Relaxed structures from a DFT study of these cases:
- C on O's site with added F near the interface of amorphous SiO2 on amorphous InGaZnO4 (model 2)
- C on O's site near the interface of amorphous SiO2 on amorphous InGaZnO4 (model 2)

They can include metastable forms and reference structures, such as a clean host or a free molecule. Learned potentials proposed many of the starting structures, and made any amorphous part.

A periodic cell (CGa20In20O149Si35Zn20, charge +3, net moment 1 μB), relaxed in r2SCAN:
245
Lattice="11 0 0 0 11 0 0 0 26.7144" pbc="T T T"
O 4.758 3.142 0.027
O 7.013 1.418 0.108
In 8.422 5.762 0.072
O 3.518 9.036 0.128
O 7.293 3.903 0.59
Zn 10.779 3.519 0.663
O 6.716 6.864 0.723
Zn 5.84 0.11 0.79
O 9.624 10.521 0.825
O 6.746 9.438 0.861
Ga 2.527 10.5 1.052
Zn 2.682 7.552 1.211
O 9.728 7.836 1.282
O 4.197 0.106 1.703
Zn 2.418 2.539 1.74
O 3.963 6.213 1.68
O 1.418 9.196 1.782
O 1.12 4.089 2.043
O 9.819 2.496 2.11
O 9.124 5.351 2.091
Zn 10.525 0.628 2.175
O 1.525 0.873 2.174
In 8.448 9.25 2.216
Zn 10.74 6.6 2.31
In 8.005 3.475 2.614
In 5.74 6.634 2.562
O 1.504 6.863 2.946
O 3.47 3.27 3.148
In 2.816 5.236 3.141
Ga 4.638 10.292 3.347
O 6.694 2.069 3.368
O 7.471 7.668 3.416
O 9.068 10.854 3.468
Ga 1.677 8.625 3.583
O 3.597 8.788 3.637
O 6.831 5.101 3.666
O 6.45 10.246 3.668
In 0.087 3.456 3.751
Ga 8.546 6.044 3.815
Zn 4.924 2.432 4.029
Zn 1.984 0.795 4.117
O 3.911 0.639 4.394
Ga 7.453 0.711 4.38
O 4.5 6.261 4.4
O 10.057 6.904 4.403
O 9.257 4.153 4.455
O 0.985 10.045 4.571
O 0.522 1.806 4.908
Zn 6.953 8.706 5.048
Zn 10.204 0.127 5.073
O 1.575 4.711 5.085
Ga 5.847 5.225 5.34
Ga 3.796 7.743 5.377
O 1.872 7.83 5.519
O 8.74 1.366 5.613
O 4.734 3.702 5.667
O 5.118 9.033 5.881
Ga 2.9 3.74 6.01
In 0.296 6.432 5.987
O 6.261 1.023 6.138
O 8.339 9.588 6.077
O 6.764 6.783 6.169
In 4.414 0.068 6.361
In 9.063 3.276 6.405
Ga 1.177 9.501 6.425
O 2.743 1.923 6.465
O 7.135 4.281 6.466
O 0.051 10.944 6.9
Ga 0.981 1.517 7.038
O 4.084 6.741 6.989
O 9.692 5.348 7.143
Zn 7.918 0.398 7.213
Zn 6.136 2.75 7.235
O 2.793 9.94 7.188
Ga 7.841 5.835 7.369
O 10.948 8.346 7.439
Zn 5.636 7.847 7.457
Ga 9.134 8.846 7.516
O 10.831 2.896 7.563
O 2.742 4.227 7.813
Zn 0.501 4.521 8.126
O 7.937 2.277 8.15
O 1.221 6.255 8.235
Ga 3.104 6.04 8.323
O 4.615 0.652 8.418
Zn 3.404 2.383 8.45
O 8.32 7.428 8.44
O 8.473 10.144 8.726
O 1.733 1.422 8.859
O 5.507 8.838 9.034
O 7.282 5.218 9.107
In 3.612 9.844 9.097
O 5.244 3.092 9.175
Ga 0.747 7.931 9.241
O 2.683 7.929 9.552
Ga 8.569 2.754 9.791
O 4.266 5.912 9.799
Ga 8.87 6.128 9.877
Zn 9.962 10.55 9.924
Ga 5.689 4.743 9.958
O 0.691 9.713 10.039
O 9.878 1.495 10.149
Ga 0.59 2.058 10.086
In 7.262 8.887 10.147
In 5.546 1.216 10.201
O 10.449 7.15 10.296
O 9.396 4.333 10.449
O 2.827 3.663 10.491
C 1.673 3.861 10.606
O 3.755 0.035 10.92
Ga 3.722 7.283 11.046
O 7.365 2.131 11.117
O 7.97 7.086 11.22
O 6.36 10.552 11.227
O 8.941 9.731 11.465
In 1.768 10.559 11.651
O 1.082 1.531 11.763
O 5.95 4.756 11.801
O 5.356 7.869 11.794
Ga 1.265 5.158 12.161
O 2.892 8.835 12.186
O 2.743 6.267 12.318
In 9.739 7.9 12.286
In 7.887 0.411 12.379
Zn 9.545 4.462 12.381
In 4.754 9.8 12.466
O 10.755 5.967 12.733
Zn 6.714 3.302 12.753
In 6.629 6.479 12.784
O 2.063 3.973 13.329
O 6.197 1.643 13.44
Zn 1.832 7.714 13.366
O 0.293 8.925 13.408
O 10.111 2.979 13.69
O 1.764 0.062 13.763
In 1.053 2.13 13.777
O 8.07 4.389 13.756
O 8.284 7.304 13.857
O 8.149 10.646 14.188
In 3.323 5.231 14.333
O 4.992 10.514 14.293
O 5.159 6.301 14.391
Si 0.791 10.036 14.546
Si 5.359 1.009 14.705
Si 9.107 3.616 14.837
O 3.999 1.907 14.937
O 2.123 6.796 15.093
O 10.596 10.952 15.107
Si 9.091 10.417 15.45
Si 8.173 7.667 15.452
O 8.274 2.521 15.648
O 1.557 2.68 15.645
Si 5.253 7.308 15.724
O 6.625 8.118 15.664
O 4.051 8.374 15.718
O 1.558 9.261 15.727
O 9.228 8.834 15.771
O 9.912 4.562 15.884
O 6.148 1.108 16.114
Si 3.069 2.575 16.084
Si 2.518 8.027 16.121
O 3.787 4.14 16.186
O 8.384 6.474 16.494
Si 7.608 1.46 16.696
O 8.552 0.159 16.762
O 5.029 6.32 16.978
Si 9.396 5.42 17.189
Si 4.709 4.809 17.432
O 3.102 1.937 17.544
O 6.076 4.015 17.605
O 2.425 7.683 17.662
O 10.491 6.19 18.096
O 7.56 2.039 18.19
O 8.584 4.469 18.188
O 0.706 0.793 18.385
Si 7.31 3.579 18.586
Si 1.995 1.776 18.724
O 3.832 4.732 18.753
O 1.389 3.196 19.205
Si 2.498 7.95 19.261
O 9.903 9.765 19.258
Si 10.828 0.084 19.574
O 2.93 9.462 19.591
Si 10.777 6.525 19.685
O 1.063 7.49 19.812
O 2.915 1.105 19.871
O 3.61 7.028 19.947
O 7.029 3.744 20.141
Si 3.771 5.458 20.215
O 9.845 1.142 20.336
O 0.022 5.101 20.441
O 9.606 7.41 20.389
Si 1.19 3.981 20.614
Si 9.256 8.986 20.577
Si 2.538 10.698 20.565
O 0.939 10.656 20.688
O 7.659 9.07 20.923
O 2.551 4.772 21.001
O 5.139 5.329 21.005
Si 6.353 4.39 21.455
Si 9.352 0.58 21.788
O 0.944 2.852 21.756
O 9.784 9.967 21.821
O 7.734 0.539 21.923
O 3.18 10.7 22.017
Si 7.195 10.006 22.195
O 5.743 3.161 22.3
O 7.362 5.312 22.273
O 5.6 9.885 22.291
O 10.02 1.491 22.946
Si 4.388 10.613 23.055
Si 0.447 2.238 23.157
O 8.77 7.342 23.331
O 9.629 4.937 23.428
Si 8.254 5.805 23.517
O 4.935 1.024 23.623
Si 5.277 2.589 23.703
O 7.79 9.68 23.686
O 1.353 1.189 24.039
O 0.482 3.428 24.247
O 3.908 3.308 24.256
O 0.938 5.96 24.312
Si 8.834 8.615 24.326
O 3.813 9.816 24.329
Si 10.783 4.842 24.517
O 6.452 2.892 24.796
O 3.215 7.264 24.849
O 10.276 9.139 24.774
O 7.559 5.589 24.936
Si 2.039 6.318 25.432
O 5.567 8.277 25.423
Si 3.983 8.6 25.351
Si 1.164 1.266 25.653
Si 3.445 3.488 25.781
O 8.158 8.145 25.766
O 2.719 4.911 26.001
O 10.249 4.857 26.079
O 10.732 1.821 26.235
O 2.349 2.324 26.317
O 1.464 10.803 26.275
Si 6.377 2.913 26.41
Si 6.728 8.197 26.505
Zn 8.957 1.027 26.595
O 1.28 7.119 26.624
In 10.969 8.976 26.695

A periodic cell (CGa20In20O149Si35Zn20, charge +4), relaxed in r2SCAN:
245
Lattice="11 0 0 0 11 0 0 0 26.7144" pbc="T T T"
In 8.356 5.77 0.029
O 6.965 1.402 0.063
O 3.51 9.05 0.092
Zn 10.748 3.483 0.531
O 7.241 3.894 0.507
O 6.653 6.879 0.715
Zn 5.806 0.132 0.843
O 9.598 10.483 0.8
O 6.696 9.445 0.851
Zn 2.687 7.57 1.127
Ga 2.507 10.463 1.053
O 9.701 7.804 1.193
Zn 2.425 2.474 1.656
O 3.873 6.238 1.699
O 4.162 0.061 1.758
O 1.464 9.085 1.798
O 9.729 2.433 1.95
O 1.108 4.05 1.918
O 9.074 5.333 2.006
O 1.49 0.817 2.124
Zn 10.485 0.578 2.153
Zn 10.721 6.577 2.186
In 8.421 9.19 2.168
In 7.939 3.449 2.508
In 5.662 6.665 2.562
O 3.517 3.222 3.007
In 2.796 5.154 3.103
O 6.643 2.01 3.242
O 1.342 6.742 3.203
O 7.377 7.671 3.389
Ga 4.58 10.265 3.418
O 9.042 10.764 3.445
In 0.026 3.35 3.54
O 6.781 5.071 3.601
Ga 1.683 8.575 3.603
Ga 8.462 6.032 3.691
O 3.583 8.728 3.705
O 6.393 10.192 3.694
Zn 4.89 2.362 3.997
Zn 1.926 0.747 4.085
Ga 7.413 0.675 4.264
O 9.248 4.102 4.304
O 9.875 7.016 4.263
O 3.817 0.61 4.447
O 4.495 6.235 4.433
O 0.971 9.973 4.597
O 0.448 1.772 4.729
Zn 10.226 0.155 5.038
O 1.644 4.561 4.973
Zn 6.924 8.697 5.066
Ga 5.863 5.169 5.308
In 0.367 6.264 5.409
O 8.669 1.277 5.512
Ga 3.792 7.697 5.453
O 4.719 3.663 5.622
O 1.852 7.781 5.635
O 6.147 1.008 6
O 5.09 9.001 5.986
Ga 2.902 3.651 6.055
In 9.133 3.155 6.24
O 6.822 6.718 6.152
O 8.239 9.502 6.29
O 7.243 4.213 6.389
In 4.294 0.144 6.471
Ga 1.164 9.502 6.472
O 2.706 1.887 6.659
O 9.876 5.317 6.757
O 0.066 0.002 6.865
Zn 7.733 0.257 7.086
Zn 6.139 2.68 7.104
O 4.082 6.688 7.068
Ga 8.06 5.769 7.18
Ga 0.96 1.509 7.318
O 2.74 9.94 7.331
Zn 5.721 7.735 7.443
O 10.79 2.93 7.499
O 0.006 8.534 7.674
Ga 9.15 8.802 7.696
O 2.557 4.315 7.772
O 7.901 2.002 8.022
Zn 0.409 4.669 7.956
Ga 3.049 6.053 8.397
O 8.696 7.132 8.395
O 4.915 0.331 8.523
O 1.21 6.285 8.584
Zn 3.177 2.743 8.805
O 5.236 3.093 8.789
O 7.318 5.133 9.008
O 8.312 9.828 9.009
O 1.567 1.615 9.113
In 3.852 9.648 9.101
Ga 0.931 7.968 9.215
O 5.527 8.346 9.193
Ga 5.712 4.602 9.703
O 2.79 7.922 9.676
Ga 8.284 1.989 9.753
O 4.17 5.663 9.884
Ga 8.667 6.022 9.882
O 9.82 1.104 10.098
O 10.403 5.09 10.054
Zn 9.738 10.248 10.236
In 5.06 1.256 10.377
Ga 0.338 2.114 10.352
C 10.177 3.875 10.404
In 7.027 8.841 10.486
O 0.253 9.071 10.556
O 8.964 3.619 10.678
O 3.593 2.724 10.766
O 3.486 10.713 10.941
O 7.032 1.896 11.093
Ga 3.864 7.189 11.154
O 8.181 7.001 11.316
O 5.986 10.503 11.39
O 5.777 4.605 11.675
In 1.609 10.3 11.707
Ga 3.79 4.196 11.765
O 8.571 9.693 11.813
O 0.85 1.303 11.925
O 5.514 7.795 11.938
O 3.171 5.886 12.335
O 2.905 8.515 12.322
O 0.097 6.648 12.452
Zn 6.966 3.281 12.577
In 9.695 8.176 12.623
In 7.374 0.301 12.701
In 4.512 9.729 12.739
In 6.787 6.294 12.873
Zn 10.778 5.043 13.089
Zn 1.687 7.371 13.246
O 3.019 3.531 13.326
O 0.455 9.184 13.404
O 6.107 1.952 13.619
O 8.066 4.563 13.567
In 1.439 2.078 13.709
O 10.406 3.454 13.842
O 2.294 10.947 13.763
O 8.88 0.754 13.921
O 8.328 7.317 14.007
O 5.629 10.585 14.227
In 3.431 5.2 14.449
O 5.357 6.207 14.474
Si 1.156 10.108 14.576
Si 9.091 3.969 14.743
Si 5.531 1.097 14.877
O 0.091 0.191 15.118
O 2.124 6.696 15.103
O 9.074 9.417 15.157
Si 9.466 10.998 15.195
O 4.044 1.57 15.29
O 1.704 2.848 15.531
Si 8.251 8.062 15.466
O 8.29 2.91 15.602
O 4.122 8.249 15.62
O 9.717 5.08 15.765
Si 5.389 7.249 15.763
O 6.672 8.199 15.777
O 1.678 9.197 15.78
Si 2.602 7.925 16.116
O 6.445 1.199 16.205
Si 3.132 2.567 16.176
O 3.949 4.068 16.224
O 8.978 0.581 16.606
Si 7.887 1.761 16.675
O 8.897 7.297 16.702
O 5.195 6.267 17.027
Si 9.373 5.83 17.194
Si 4.697 4.81 17.534
O 2.971 2.035 17.65
O 2.589 7.607 17.666
O 5.905 3.883 17.971
O 8.213 5.019 17.952
O 7.939 2.366 18.152
O 10.577 6.083 18.223
O 0.612 0.858 18.4
Si 7.389 3.804 18.629
O 3.59 4.923 18.664
Si 1.869 1.842 18.812
O 9.78 9.803 19.233
O 1.281 3.268 19.28
Si 2.549 7.977 19.262
O 2.962 9.512 19.503
Si 10.75 0.086 19.56
Si 10.831 6.569 19.771
O 1.078 7.587 19.762
O 2.786 1.149 19.948
O 3.583 7.078 20.095
O 7.379 3.865 20.222
Si 3.747 5.485 20.196
O 9.824 1.161 20.363
O 9.623 7.445 20.41
Si 2.474 10.677 20.531
O 0.106 5.215 20.628
Si 9.207 9.006 20.575
O 0.878 10.545 20.601
Si 1.207 4.025 20.713
O 5.234 5.246 20.688
O 7.612 9.056 20.917
O 2.633 4.723 21.067
Si 6.426 4.448 21.398
Si 9.296 0.593 21.796
O 0.928 2.861 21.802
O 9.732 9.983 21.819
O 7.675 0.542 21.896
O 3.087 10.608 21.994
O 5.763 3.235 22.227
O 5.539 9.877 22.236
Si 7.133 10.009 22.169
O 7.242 5.484 22.284
O 9.958 1.499 22.961
Si 4.33 10.618 22.993
Si 0.39 2.233 23.175
O 8.782 7.379 23.343
O 9.543 4.944 23.401
O 4.867 1.068 23.453
Si 8.201 5.868 23.51
Si 5.251 2.615 23.601
O 7.711 9.695 23.667
O 1.313 1.17 24.016
O 3.883 3.327 24.175
O 0.41 3.431 24.255
O 0.878 5.969 24.275
Si 8.781 8.665 24.317
O 3.81 9.868 24.32
Si 10.715 4.855 24.476
O 6.417 2.86 24.72
O 10.214 9.228 24.746
O 3.144 7.298 24.815
O 7.485 5.639 24.913
Si 3.954 8.619 25.304
Si 1.995 6.309 25.386
O 5.526 8.258 25.387
Si 1.141 1.213 25.627
Si 3.412 3.473 25.702
O 8.11 8.181 25.755
O 2.688 4.901 25.932
O 10.19 4.88 26.038
O 10.708 1.766 26.189
O 2.329 2.291 26.255
Si 6.334 2.889 26.332
O 1.44 10.751 26.264
Si 6.674 8.21 26.487
Zn 8.919 1.011 26.598
O 1.245 7.087 26.614
In 10.933 8.972 26.634
O 4.719 3.123 26.663

A periodic cell (CGa20In20O149Si35Zn20, charge +4), relaxed in r2SCAN:
245
Lattice="11 0 0 0 11 0 0 0 26.7144" pbc="T T T"
In 10.929 9.079 0.04
Zn 8.961 1.131 0.134
O 1.268 6.866 0.064
O 3.603 9.066 0.088
O 6.966 1.346 0.152
Zn 10.741 3.392 0.483
O 7.199 3.838 0.554
O 6.599 6.796 0.687
O 6.738 9.383 0.82
Zn 5.832 0.051 0.896
O 9.66 10.548 0.941
Ga 2.558 10.478 1.017
Zn 2.787 7.622 1.093
O 9.89 7.868 1.416
Zn 2.434 2.483 1.608
Zn 10.978 6.261 1.586
O 3.825 6.212 1.713
O 1.527 9.055 1.743
O 9.603 2.398 1.803
O 4.199 10.997 1.79
O 1.025 4.118 1.874
O 1.584 0.799 2.017
O 9.101 5.362 1.954
In 8.447 9.209 2.154
Zn 10.486 0.631 2.391
In 7.931 3.435 2.587
In 5.628 6.637 2.555
O 3.478 3.252 2.967
In 2.758 5.183 3.151
O 6.607 2.014 3.325
O 1.064 6.662 3.305
O 7.356 7.709 3.281
Ga 8.459 6.164 3.507
Ga 1.577 8.48 3.536
Ga 4.516 10.178 3.456
O 8.906 10.713 3.524
In 0.068 3.357 3.565
O 6.799 5.103 3.574
O 3.485 8.641 3.692
O 6.316 10.162 3.735
Zn 1.898 0.59 4.01
Zn 4.815 2.341 3.955
O 0.214 1.451 4.199
Ga 7.331 0.643 4.341
O 9.283 4.029 4.283
O 3.769 0.571 4.429
O 4.426 6.188 4.418
O 0.902 9.833 4.584
O 1.634 4.45 4.922
O 9.347 6.816 4.98
Zn 6.89 8.698 5.061
Zn 10.077 10.993 5.113
Ga 5.855 5.191 5.305
In 0.327 6.169 5.414
Ga 3.733 7.656 5.469
O 8.617 1.255 5.556
O 4.733 3.644 5.623
O 1.804 7.661 5.698
O 6.697 6.827 6.01
O 4.976 9.019 5.95
O 6.118 0.963 6.106
Ga 2.892 3.588 6.061
In 9.103 3.138 6.264
O 8.24 9.499 6.286
O 7.323 4.399 6.384
In 4.247 0.104 6.467
Ga 8.377 6.051 6.512
Ga 1.122 9.352 6.475
O 2.677 1.798 6.555
O 0.028 10.868 6.841
O 10.062 5.221 6.869
O 0.004 2.819 6.998
Zn 6.152 2.744 7.073
O 4.059 6.665 7.085
Zn 7.757 0.268 7.169
Ga 0.985 1.337 7.297
O 2.66 9.925 7.335
Zn 5.681 7.749 7.434
O 10.947 8.394 7.719
Ga 9.123 8.792 7.715
O 2.561 4.218 7.786
O 7.93 2.103 7.974
Zn 0.438 4.398 8.07
O 8.411 7.049 8.181
Ga 3.063 5.943 8.41
O 4.522 0.634 8.591
Zn 3.292 2.515 8.707
O 5.264 3.184 8.749
O 1.276 6.229 8.81
O 5.552 8.694 9.033
O 8.366 9.926 8.969
O 1.562 1.481 9.071
In 3.746 9.771 9.154
Ga 0.912 7.952 9.302
Ga 8.167 2.545 9.695
O 7.568 4.47 9.686
Ga 8.503 6.042 9.705
O 4.298 5.816 9.843
O 2.733 8.086 9.832
Ga 5.673 4.534 9.878
C 10.886 4.418 9.984
O 9.721 1.595 10.153
Zn 9.655 10.623 10.234
Ga 0.508 1.96 10.439
In 5.075 1.294 10.509
O 10.046 5.259 10.469
In 6.984 8.963 10.462
O 0.129 9.186 10.526
O 3.6 2.761 10.72
O 0.555 3.827 10.942
O 7.078 2.077 11.116
O 8.04 7.121 11.111
O 3.476 10.728 11.072
Ga 3.78 7.213 11.221
O 5.99 10.608 11.428
O 8.578 9.832 11.743
Ga 3.659 4.14 11.848
O 5.635 4.628 11.823
In 1.606 10.154 11.785
O 5.453 7.89 11.887
O 0.791 1.117 12.009
O 3.077 5.848 12.313
O 0.023 6.707 12.517
In 9.694 8.248 12.46
O 2.885 8.464 12.485
Zn 10.647 4.917 12.56
In 7.414 0.406 12.696
Zn 6.928 3.384 12.691
In 6.743 6.397 12.806
In 4.468 9.774 12.828
O 2.914 3.493 13.396
Zn 1.569 7.345 13.367
O 8.168 4.685 13.451
O 0.418 9.203 13.457
O 6.071 1.976 13.602
In 1.244 2.085 13.777
O 10.445 3.497 13.784
O 2.359 10.888 13.826
O 8.953 0.862 13.869
O 8.252 7.494 13.871
O 5.684 10.609 14.252
O 5.315 6.255 14.429
In 3.39 5.205 14.452
Si 1.179 10.105 14.612
Si 9.17 4.069 14.666
Si 5.55 1.119 14.892
O 0.125 0.238 15.094
O 8.993 9.547 15.144
Si 9.489 0.088 15.156
O 2.128 6.692 15.172
O 4.066 1.562 15.322
Si 8.23 8.149 15.378
O 8.257 3.034 15.47
O 1.661 2.755 15.61
O 4.106 8.301 15.624
Si 5.36 7.275 15.735
O 9.766 5.116 15.753
O 6.663 8.192 15.776
O 1.624 9.184 15.844
O 6.502 1.28 16.185
Si 3.119 2.537 16.189
O 3.903 4.064 16.221
Si 2.6 7.942 16.153
O 9.053 0.745 16.549
Si 7.939 1.902 16.593
O 8.969 7.375 16.559
O 5.132 6.279 16.983
Si 9.386 5.921 17.131
Si 4.667 4.821 17.511
O 3.015 2.022 17.68
O 2.622 7.615 17.7
O 5.911 3.931 17.924
O 8.171 5.186 17.897
O 8.031 2.528 18.059
O 10.567 6.158 18.195
O 0.634 0.846 18.43
Si 7.406 3.923 18.559
O 3.598 4.924 18.679
Si 1.895 1.835 18.823
O 1.294 3.26 19.274
Si 2.574 7.974 19.29
O 9.81 9.795 19.268
O 2.969 9.513 19.529
Si 10.769 0.086 19.593
Si 10.838 6.575 19.755
O 1.107 7.566 19.792
O 2.8 1.156 19.978
O 3.617 7.078 20.119
O 7.391 3.924 20.155
Si 3.744 5.479 20.212
O 9.817 1.142 20.395
O 9.649 7.44 20.439
O 0.076 5.197 20.583
Si 9.241 8.996 20.608
O 0.895 10.56 20.647
Si 2.492 10.682 20.553
Si 1.191 4.026 20.697
O 5.202 5.192 20.756
O 7.65 9.025 20.963
O 2.6 4.745 21.069
Si 6.47 4.448 21.376
Si 9.31 0.575 21.835
O 0.91 2.875 21.8
O 9.761 9.968 21.861
O 7.693 0.496 21.978
O 3.138 10.598 22
O 7.308 5.525 22.201
Si 7.177 9.952 22.233
O 5.923 3.212 22.261
O 5.583 9.8 22.285
O 9.967 1.502 22.985
Si 4.378 10.584 22.994
Si 0.401 2.232 23.174
O 4.942 1.028 23.439
O 9.555 4.888 23.406
O 8.872 7.328 23.388
Si 8.227 5.839 23.47
Si 5.351 2.568 23.6
O 7.751 9.61 23.732
O 1.341 1.156 23.978
O 3.97 3.283 24.151
O 0.444 3.423 24.271
O 0.873 5.962 24.347
O 3.83 9.831 24.313
Si 8.838 8.598 24.38
Si 10.719 4.831 24.489
O 6.474 2.774 24.77
O 7.43 5.572 24.827
O 10.254 9.172 24.841
O 3.11 7.282 24.926
Si 3.994 8.594 25.299
O 5.562 8.201 25.354
Si 2.011 6.219 25.458
Si 1.169 1.159 25.589
Si 3.455 3.391 25.664
O 8.164 8.046 25.809
O 2.739 4.815 25.909
O 10.165 4.861 26.054
O 10.753 1.719 26.158
O 2.364 2.229 26.211
O 1.484 10.689 26.206
Si 6.333 2.796 26.376
Si 6.692 8.139 26.479
O 4.72 3.037 26.67
In 8.234 5.619 26.677

A periodic cell (CGa20In20O149Si35Zn20, charge +4), relaxed in r2SCAN:
245
Lattice="11 0 0 0 11 0 0 0 26.7144" pbc="T T T"
O 7.005 1.439 0.008
In 8.434 5.847 0.072
O 3.488 9.038 0.144
O 7.295 3.943 0.51
Zn 10.752 3.52 0.655
O 9.611 10.485 0.725
Zn 5.813 0.211 0.82
O 6.738 6.957 0.75
O 6.707 9.513 0.85
Ga 2.508 10.506 1.047
O 9.738 7.745 1.149
Zn 2.655 7.551 1.228
O 4.158 0.142 1.714
O 3.944 6.215 1.68
Zn 2.453 2.564 1.756
O 1.375 9.214 1.785
Zn 10.51 0.655 2.01
O 1.104 4.105 2.039
O 1.485 0.909 2.118
O 9.771 2.513 2.129
O 9.081 5.371 2.09
In 8.473 9.143 2.081
Zn 10.758 6.57 2.261
In 7.937 3.544 2.542
In 5.708 6.693 2.554
O 1.497 6.875 2.963
O 6.572 2.064 3.067
O 3.511 3.28 3.161
In 2.825 5.237 3.167
O 9.069 10.764 3.323
O 7.443 7.731 3.431
Ga 4.531 10.364 3.387
Ga 1.603 8.656 3.598
In 0.031 3.494 3.726
O 6.785 5.151 3.673
O 3.521 8.847 3.687
O 6.34 10.274 3.707
Ga 8.512 6.078 3.8
Ga 7.517 0.716 3.864
Zn 1.84 0.796 4.062
Zn 4.907 2.371 4.166
O 10.028 6.984 4.305
O 3.712 0.639 4.432
O 9.216 4.225 4.447
O 4.477 6.388 4.393
O 0.826 10.071 4.565
O 0.465 1.864 4.909
Zn 10.135 0.275 4.997
O 1.53 4.732 5.098
Zn 6.835 8.765 5.056
O 8.538 1.456 5.247
Ga 5.776 5.332 5.339
Ga 3.727 7.831 5.411
O 1.786 7.922 5.536
O 4.626 3.862 5.674
O 5.829 1.328 5.93
In 0.233 6.485 5.889
O 5.016 9.121 6.035
Ga 2.827 3.78 6.077
O 6.718 6.87 6.188
In 8.946 3.261 6.332
O 8.06 9.718 6.269
Ga 0.99 9.568 6.436
In 4.152 0.2 6.472
O 7.091 4.358 6.472
O 2.671 1.988 6.623
Zn 7.441 0.485 6.653
O 10.879 0.052 6.872
O 4.038 6.758 6.976
Ga 0.876 1.576 7.11
Zn 5.96 2.858 7.105
O 9.644 5.467 7.066
Ga 7.864 5.914 7.295
O 2.568 10.006 7.284
O 10.683 2.955 7.488
Zn 5.578 7.877 7.529
O 10.729 8.49 7.487
Ga 8.979 9.163 7.718
O 7.878 1.983 7.859
O 2.584 4.314 7.895
Zn 0.454 4.556 7.939
O 1.093 6.333 7.97
Ga 3.017 6.127 8.318
O 4.734 0.298 8.53
O 8.13 7.644 8.479
Zn 3.27 2.672 8.747
O 1.585 1.61 8.936
O 5.327 3.083 8.886
O 7.562 5.184 9.11
Ga 0.65 7.841 9.123
In 3.524 9.65 9.101
O 8.295 10.296 9.129
Ga 8.252 1.268 9.447
O 5.255 8.351 9.377
O 2.594 7.674 9.486
Ga 5.888 4.609 9.709
O 4.355 5.696 9.713
Ga 8.797 6.447 9.77
O 0.585 9.551 10.024
O 9.856 1.198 10.313
O 10.456 6.997 10.29
In 5.106 1.145 10.397
Ga 0.578 1.732 10.361
Zn 9.852 10.211 10.43
In 6.962 8.786 10.521
O 3.567 2.571 10.725
O 7.195 1.748 10.935
C 10.645 3.686 10.922
Ga 4.092 7.163 10.916
O 3.518 10.643 10.973
O 9.716 4.298 11.071
O 7.999 6.92 11.338
O 5.997 10.436 11.453
O 5.81 4.457 11.649
Ga 3.837 4.019 11.726
In 1.663 10.13 11.712
O 8.644 9.497 11.777
O 1.001 1.164 12.027
O 5.538 7.753 12.037
O 2.923 8.302 12.039
O 3.34 5.764 12.198
Zn 7.067 3.121 12.442
Zn 1.739 6.931 12.527
In 9.726 7.765 12.49
In 7.471 0.156 12.688
In 4.451 9.601 12.81
In 6.788 6.167 12.873
O 0.118 6.317 13.071
O 0.323 9.136 13.114
O 2.988 3.425 13.284
O 6.18 1.836 13.536
O 8.104 4.441 13.469
O 9.007 0.727 13.845
In 1.229 2.172 13.762
O 2.48 10.407 13.778
O 10.592 3.568 14.024
O 8.292 7.249 14.018
O 5.695 10.477 14.22
In 3.55 5.041 14.383
Si 1.133 9.759 14.412
O 5.421 6.008 14.483
Si 9.137 3.961 14.656
Zn 0.382 5.395 14.719
Si 5.623 0.999 14.826
O 0.203 10.959 15.013
Si 9.556 10.937 15.129
O 8.95 9.428 15.179
O 4.134 1.461 15.263
O 2.075 6.117 15.42
O 3.939 7.92 15.43
Si 8.145 8.057 15.423
O 1.372 8.635 15.54
O 1.783 2.756 15.578
O 8.331 2.969 15.596
Si 5.334 7.119 15.711
O 6.54 8.161 15.687
O 9.702 5.146 15.758
O 6.584 1.134 16.125
Si 2.468 7.594 16.087
Si 3.231 2.441 16.17
O 4.053 3.932 16.207
O 9.171 0.658 16.513
Si 7.997 1.756 16.619
O 8.725 7.3 16.714
O 5.203 6.189 17.019
Si 9.295 5.884 17.222
Si 4.734 4.716 17.521
O 3.06 1.927 17.654
O 2.598 7.643 17.66
O 5.942 3.813 18
O 8.233 4.97 17.976
O 8 2.318 18.121
O 10.547 6.178 18.18
O 0.683 0.806 18.408
Si 7.427 3.731 18.646
O 3.615 4.855 18.64
Si 1.943 1.789 18.815
O 9.817 9.793 19.248
O 1.346 3.221 19.262
Si 2.585 7.967 19.264
Si 10.805 0.064 19.574
O 3.012 9.488 19.553
Si 10.848 6.582 19.756
O 1.113 7.573 19.765
O 2.835 1.123 19.984
O 3.63 7.039 20.044
O 7.422 3.81 20.241
Si 3.788 5.447 20.161
O 9.886 1.16 20.359
O 9.652 7.447 20.431
O 0.126 5.188 20.54
Si 9.231 9.009 20.595
O 0.92 10.519 20.627
Si 2.518 10.655 20.577
Si 1.238 4.008 20.68
O 5.279 5.215 20.651
O 7.636 9.068 20.938
O 2.657 4.718 21.041
Si 6.455 4.422 21.401
Si 9.329 0.608 21.787
O 0.939 2.884 21.804
O 9.76 9.997 21.827
O 7.705 0.567 21.861
O 3.116 10.603 22.047
O 5.753 3.226 22.221
Si 7.162 10.043 22.178
O 7.256 5.447 22.317
O 5.57 9.902 22.279
O 9.975 1.516 22.96
Si 4.361 10.638 23.048
Si 0.402 2.263 23.183
O 8.737 7.421 23.329
O 9.561 4.998 23.448
O 4.899 1.09 23.5
Si 8.203 5.897 23.539
Si 5.264 2.645 23.621
O 7.766 9.772 23.677
O 1.322 1.217 24.043
O 3.896 3.351 24.198
O 0.398 3.448 24.271
O 0.902 5.979 24.298
Si 8.806 8.7 24.314
O 3.846 9.912 24.39
Si 10.732 4.878 24.523
O 6.444 2.939 24.713
O 10.261 9.207 24.733
O 3.158 7.338 24.798
O 7.521 5.702 24.964
Si 2.027 6.344 25.395
O 5.523 8.266 25.423
Si 3.952 8.64 25.354
Si 1.163 1.286 25.658
Si 3.443 3.515 25.731
O 8.123 8.263 25.756
O 2.731 4.949 25.949
O 10.228 4.889 26.093
O 10.72 1.808 26.261
O 2.342 2.36 26.293
Si 6.381 2.95 26.33
O 1.471 10.813 26.255
Zn 8.916 0.967 26.459
Si 6.692 8.266 26.494
O 1.279 7.131 26.608
In 0.001 8.972 26.624
O 4.763 3.162 26.675
